Relaxed surfaces of AlTi3N2 (P63/mmc)

Miller indices refer to the conventional cell with roughly a = 3.0 Å, c = 18.5 Å. A slab's termination, or an adsorbate's site, needn't be the most stable one. Unless it was free, the lattice is the bulk crystal's, which may come from another functional.

A (10-10) slab with F added as an adsorbate (Al24FN48Ti72), relaxed in r2SCAN with the first 72 atoms held:
145
Lattice="8.9426 0 0 0 18.4757 0 0 0 27.6075" pbc="T T F"
Al 0 4.619 6.353
Al 2.981 4.619 6.353
Al 5.962 4.619 6.353
Ti 1.49 2.359 7.141
Ti 4.471 2.359 7.141
Ti 7.452 2.359 7.141
Ti 1.49 6.879 7.141
Ti 4.471 6.879 7.141
Ti 7.452 6.879 7.141
N 0 1.163 7.779
N 2.981 1.163 7.779
N 5.962 1.163 7.779
N 0 8.075 7.779
N 2.981 8.075 7.779
N 5.962 8.075 7.779
Ti 1.49 0.084 8.778
Ti 4.471 0.084 8.778
Ti 7.452 0.084 8.778
Al 1.49 4.619 8.773
Al 4.471 4.619 8.773
Al 7.452 4.619 8.773
Ti 1.49 9.154 8.778
Ti 4.471 9.154 8.778
Ti 7.452 9.154 8.778
N 0 10.497 9.503
N 2.981 10.497 9.503
N 5.962 10.497 9.503
N 0 17.216 9.503
N 2.981 17.216 9.503
N 5.962 17.216 9.503
Ti 0 2.423 9.56
Ti 2.981 2.423 9.56
Ti 5.962 2.423 9.56
Ti 0 6.815 9.56
Ti 2.981 6.815 9.56
Ti 5.962 6.815 9.56
N 1.49 1.24 10.425
N 4.471 1.24 10.425
N 7.452 1.24 10.425
N 1.49 7.998 10.425
N 4.471 7.998 10.425
N 7.452 7.998 10.425
Ti 1.49 11.528 10.369
Ti 4.471 11.528 10.369
Ti 7.452 11.528 10.369
Ti 1.49 16.185 10.369
Ti 4.471 16.185 10.369
Ti 7.452 16.185 10.369
Al 0 13.857 11.23
Al 2.981 13.857 11.23
Al 5.962 13.857 11.23
Ti 0 0.029 11.309
Ti 2.981 0.029 11.309
Ti 5.962 0.029 11.309
Al 0 4.619 11.289
Al 2.981 4.619 11.289
Al 5.962 4.619 11.289
Ti 0 9.209 11.309
Ti 2.981 9.209 11.309
Ti 5.962 9.209 11.309
Ti 1.49 2.397 12.121
Ti 4.471 2.397 12.121
Ti 7.452 2.397 12.121
Ti 1.49 6.841 12.121
Ti 4.471 6.841 12.121
Ti 7.452 6.841 12.121
N 1.49 10.488 12.083
N 4.471 10.488 12.083
N 7.452 10.488 12.083
N 1.49 17.226 12.083
N 4.471 17.226 12.083
N 7.452 17.226 12.083
N 0 1.251 13.023
N 2.98 1.251 13.023
N 5.962 1.25 13.023
N 0 7.987 13.023
N 2.981 7.987 13.023
N 5.962 7.988 13.023
Ti 0.001 11.633 12.993
Ti 2.979 11.633 12.993
Ti 5.962 11.635 12.989
Ti 0 16.079 12.992
Ti 2.981 16.079 12.992
Ti 5.962 16.079 12.989
Ti 1.49 9.263 13.797
Ti 4.472 9.263 13.796
Ti 7.451 9.263 13.796
Al 1.49 13.857 13.819
Al 4.471 13.857 13.81
Al 7.453 13.857 13.81
Ti 1.49 18.449 13.798
Ti 4.471 18.45 13.797
Ti 7.453 18.45 13.797
Al 1.49 4.619 13.874
Al 4.472 4.619 13.873
Al 7.452 4.619 13.873
Ti 0 2.297 14.734
Ti 2.981 2.297 14.734
Ti 5.962 2.296 14.734
Ti -0.001 6.94 14.733
Ti 2.982 6.94 14.733
Ti 5.962 6.945 14.736
N 0.001 10.477 14.683
N 2.98 10.477 14.683
N 5.962 10.474 14.681
N 0.002 17.24 14.683
N 2.979 17.24 14.683
N 5.962 17.24 14.682
Ti 4.472 11.661 15.546
Ti 7.452 11.661 15.546
N 1.49 1.265 15.601
N 4.47 1.266 15.601
N 7.453 1.266 15.601
N 1.49 7.971 15.596
N 4.471 7.974 15.603
N 7.452 7.974 15.603
Ti 1.49 11.666 15.575
Ti 1.49 16.051 15.563
Ti 4.471 16.054 15.551
Ti 7.453 16.054 15.551
Ti 0.001 9.317 16.318
Ti 2.98 9.317 16.318
Ti 5.962 9.321 16.328
Al 2.987 13.85 16.326
Al 5.962 13.862 16.308
Al 8.936 13.85 16.326
Ti 0.002 18.399 16.326
Ti 2.979 18.399 16.326
Ti 5.962 18.401 16.323
N 1.49 10.377 17.306
N 4.469 10.397 17.324
N 7.455 10.397 17.324
N 1.49 17.331 17.333
N 4.472 17.331 17.322
N 7.451 17.331 17.322
Ti 5.962 11.606 17.949
Ti 2.997 11.579 17.971
Ti 8.927 11.579 17.971
Ti 2.994 16.129 17.961
Ti 5.962 16.131 17.954
Ti 8.93 16.129 17.961
Al 4.51 13.874 18.73
Al 7.413 13.874 18.73
Al 1.49 13.993 18.663
F 1.49 12.259 19.416

A (10-10) slab with F added as an adsorbate (Al24FN48Ti72), relaxed in r2SCAN with the first 72 atoms held:
145
Lattice="8.9426 0 0 0 18.4757 0 0 0 27.6075" pbc="T T F"
Al 0 4.619 6.353
Al 2.981 4.619 6.353
Al 5.962 4.619 6.353
Ti 1.49 2.359 7.141
Ti 4.471 2.359 7.141
Ti 7.452 2.359 7.141
Ti 1.49 6.879 7.141
Ti 4.471 6.879 7.141
Ti 7.452 6.879 7.141
N 0 1.163 7.779
N 2.981 1.163 7.779
N 5.962 1.163 7.779
N 0 8.075 7.779
N 2.981 8.075 7.779
N 5.962 8.075 7.779
Ti 1.49 0.084 8.778
Ti 4.471 0.084 8.778
Ti 7.452 0.084 8.778
Al 1.49 4.619 8.773
Al 4.471 4.619 8.773
Al 7.452 4.619 8.773
Ti 1.49 9.154 8.778
Ti 4.471 9.154 8.778
Ti 7.452 9.154 8.778
N 0 10.497 9.503
N 2.981 10.497 9.503
N 5.962 10.497 9.503
N 0 17.216 9.503
N 2.981 17.216 9.503
N 5.962 17.216 9.503
Ti 0 2.423 9.56
Ti 2.981 2.423 9.56
Ti 5.962 2.423 9.56
Ti 0 6.815 9.56
Ti 2.981 6.815 9.56
Ti 5.962 6.815 9.56
N 1.49 1.24 10.425
N 4.471 1.24 10.425
N 7.452 1.24 10.425
N 1.49 7.998 10.425
N 4.471 7.998 10.425
N 7.452 7.998 10.425
Ti 1.49 11.528 10.369
Ti 4.471 11.528 10.369
Ti 7.452 11.528 10.369
Ti 1.49 16.185 10.369
Ti 4.471 16.185 10.369
Ti 7.452 16.185 10.369
Al 0 13.857 11.23
Al 2.981 13.857 11.23
Al 5.962 13.857 11.23
Ti 0 0.029 11.309
Ti 2.981 0.029 11.309
Ti 5.962 0.029 11.309
Al 0 4.619 11.289
Al 2.981 4.619 11.289
Al 5.962 4.619 11.289
Ti 0 9.209 11.309
Ti 2.981 9.209 11.309
Ti 5.962 9.209 11.309
Ti 1.49 2.397 12.121
Ti 4.471 2.397 12.121
Ti 7.452 2.397 12.121
Ti 1.49 6.841 12.121
Ti 4.471 6.841 12.121
Ti 7.452 6.841 12.121
N 1.49 10.488 12.083
N 4.471 10.488 12.083
N 7.452 10.488 12.083
N 1.49 17.226 12.083
N 4.471 17.226 12.083
N 7.452 17.226 12.083
N 5.962 1.25 13.022
N 0.001 1.25 13.022
N 2.98 1.25 13.022
N 2.982 7.988 13.023
N 5.962 7.989 13.022
N 8.941 7.988 13.023
Ti 0 11.634 12.993
Ti 2.98 11.634 12.993
Ti 5.962 11.634 12.996
Ti 0 16.08 12.998
Ti 2.98 16.08 12.998
Ti 5.962 16.079 12.988
Ti 1.49 9.259 13.793
Ti 4.474 9.265 13.798
Ti 7.449 9.265 13.798
Al 1.49 13.857 13.812
Al 4.473 13.856 13.812
Al 7.45 13.856 13.812
Ti 1.49 18.449 13.798
Ti 4.472 18.453 13.795
Ti 7.452 18.453 13.795
Al 1.49 4.62 13.872
Al 4.472 4.619 13.869
Al 7.452 4.619 13.869
Ti 0.001 2.3 14.731
Ti 2.98 2.3 14.731
Ti 5.962 2.297 14.732
Ti 2.984 6.937 14.73
Ti 5.962 6.944 14.734
Ti 8.94 6.937 14.73
N 0 10.482 14.685
N 2.981 10.482 14.685
N 5.962 10.472 14.691
N 0.005 17.239 14.686
N 2.975 17.239 14.686
N 5.962 17.243 14.68
Ti 4.473 16.059 15.549
Ti 7.451 16.059 15.549
N 1.49 1.268 15.598
N 4.469 1.27 15.598
N 7.454 1.27 15.598
N 1.49 7.967 15.584
N 4.475 7.972 15.603
N 7.448 7.972 15.603
Ti 1.49 11.674 15.565
Ti 4.474 11.657 15.563
Ti 7.45 11.657 15.563
Ti 1.49 16.027 15.589
Ti 2.983 9.316 16.305
Ti 5.962 9.316 16.338
Ti 8.941 9.316 16.305
Al 3.031 13.838 16.313
Al 8.892 13.838 16.313
Al 5.962 13.861 16.321
Ti 0.004 18.407 16.319
Ti 2.977 18.407 16.319
Ti 5.962 18.402 16.323
N 1.49 10.365 17.216
N 4.455 10.405 17.339
N 7.468 10.405 17.339
N 1.49 17.346 17.337
N 4.48 17.337 17.317
N 7.443 17.337 17.317
Ti 5.962 11.607 17.962
Ti 5.962 16.117 17.956
Ti 3.003 16.161 17.966
Ti 8.92 16.161 17.966
Ti 0.042 11.526 18.069
Ti 2.939 11.526 18.069
Al 1.49 14.019 18.531
Al 4.478 13.859 18.75
Al 7.445 13.859 18.75
F 1.49 11.463 19.536

A (10-10) slab with F added as an adsorbate (Al24FN48Ti72), relaxed in r2SCAN with the first 72 atoms held:
145
Lattice="8.9426 0 0 0 18.4757 0 0 0 27.6075" pbc="T T F"
Al 0 4.619 6.353
Al 2.981 4.619 6.353
Al 5.962 4.619 6.353
Ti 1.49 2.359 7.141
Ti 4.471 2.359 7.141
Ti 7.452 2.359 7.141
Ti 1.49 6.879 7.141
Ti 4.471 6.879 7.141
Ti 7.452 6.879 7.141
N 0 1.163 7.779
N 2.981 1.163 7.779
N 5.962 1.163 7.779
N 0 8.075 7.779
N 2.981 8.075 7.779
N 5.962 8.075 7.779
Ti 1.49 0.084 8.778
Ti 4.471 0.084 8.778
Ti 7.452 0.084 8.778
Al 1.49 4.619 8.773
Al 4.471 4.619 8.773
Al 7.452 4.619 8.773
Ti 1.49 9.154 8.778
Ti 4.471 9.154 8.778
Ti 7.452 9.154 8.778
N 0 10.497 9.503
N 2.981 10.497 9.503
N 5.962 10.497 9.503
N 0 17.216 9.503
N 2.981 17.216 9.503
N 5.962 17.216 9.503
Ti 0 2.423 9.56
Ti 2.981 2.423 9.56
Ti 5.962 2.423 9.56
Ti 0 6.815 9.56
Ti 2.981 6.815 9.56
Ti 5.962 6.815 9.56
N 1.49 1.24 10.425
N 4.471 1.24 10.425
N 7.452 1.24 10.425
N 1.49 7.998 10.425
N 4.471 7.998 10.425
N 7.452 7.998 10.425
Ti 1.49 11.528 10.369
Ti 4.471 11.528 10.369
Ti 7.452 11.528 10.369
Ti 1.49 16.185 10.369
Ti 4.471 16.185 10.369
Ti 7.452 16.185 10.369
Al 0 13.857 11.23
Al 2.981 13.857 11.23
Al 5.962 13.857 11.23
Ti 0 0.029 11.309
Ti 2.981 0.029 11.309
Ti 5.962 0.029 11.309
Al 0 4.619 11.289
Al 2.981 4.619 11.289
Al 5.962 4.619 11.289
Ti 0 9.209 11.309
Ti 2.981 9.209 11.309
Ti 5.962 9.209 11.309
Ti 1.49 2.397 12.121
Ti 4.471 2.397 12.121
Ti 7.452 2.397 12.121
Ti 1.49 6.841 12.121
Ti 4.471 6.841 12.121
Ti 7.452 6.841 12.121
N 1.49 10.488 12.083
N 4.471 10.488 12.083
N 7.452 10.488 12.083
N 1.49 17.226 12.083
N 4.471 17.226 12.083
N 7.452 17.226 12.083
N 0 1.25 13.024
N 2.981 1.249 13.024
N 5.961 1.249 13.024
N 0 7.988 13.029
N 2.981 7.988 13.024
N 5.962 7.988 13.024
Ti 0 11.625 12.993
Ti 2.982 11.636 12.984
Ti 5.96 11.636 12.984
Ti 0 16.08 12.995
Ti 2.979 16.08 12.991
Ti 5.963 16.08 12.991
Ti 1.489 9.27 13.806
Ti 4.471 9.266 13.799
Ti 7.453 9.27 13.806
Al 1.49 13.855 13.807
Al 4.471 13.857 13.804
Al 7.453 13.855 13.807
Ti 1.49 18.45 13.797
Ti 7.452 18.45 13.797
Ti 4.471 18.452 13.797
Al 1.49 4.62 13.878
Al 4.471 4.62 13.875
Al 7.453 4.62 13.878
Ti 0 2.294 14.737
Ti 2.98 2.293 14.737
Ti 5.962 2.293 14.737
Ti 0 6.945 14.741
Ti 2.98 6.949 14.737
Ti 5.963 6.949 14.737
N 0 10.486 14.698
N 2.975 10.481 14.682
N 5.967 10.481 14.682
N 0 17.235 14.686
N 2.978 17.236 14.682
N 5.965 17.236 14.682
Ti 4.471 11.651 15.529
Ti 4.471 16.054 15.543
N 1.49 1.261 15.601
N 4.471 1.26 15.601
N 7.453 1.261 15.601
N 1.49 7.98 15.603
N 4.471 7.978 15.604
N 7.453 7.98 15.603
Ti 1.498 11.669 15.558
Ti 7.445 11.669 15.558
Ti 1.485 16.033 15.561
Ti 7.457 16.033 15.561
Ti 0 9.33 16.326
Ti 2.979 9.32 16.328
Ti 5.964 9.32 16.328
Al 0 13.824 16.326
Al 3.017 13.853 16.31
Al 5.926 13.853 16.31
Ti 0 18.395 16.324
Ti 2.977 18.391 16.323
Ti 5.966 18.391 16.323
N 1.488 10.419 17.299
N 4.471 10.394 17.327
N 7.454 10.419 17.299
N 1.494 17.318 17.327
N 4.471 17.316 17.316
N 7.449 17.318 17.327
Ti 2.999 11.604 17.952
Ti 5.944 11.604 17.952
Ti 0 16.142 17.967
Ti 2.993 16.114 17.96
Ti 5.949 16.114 17.96
Ti 0 11.412 18.271
Al 1.495 13.872 18.672
Al 7.448 13.872 18.672
Al 4.471 13.864 18.766
F 0 10.682 19.916
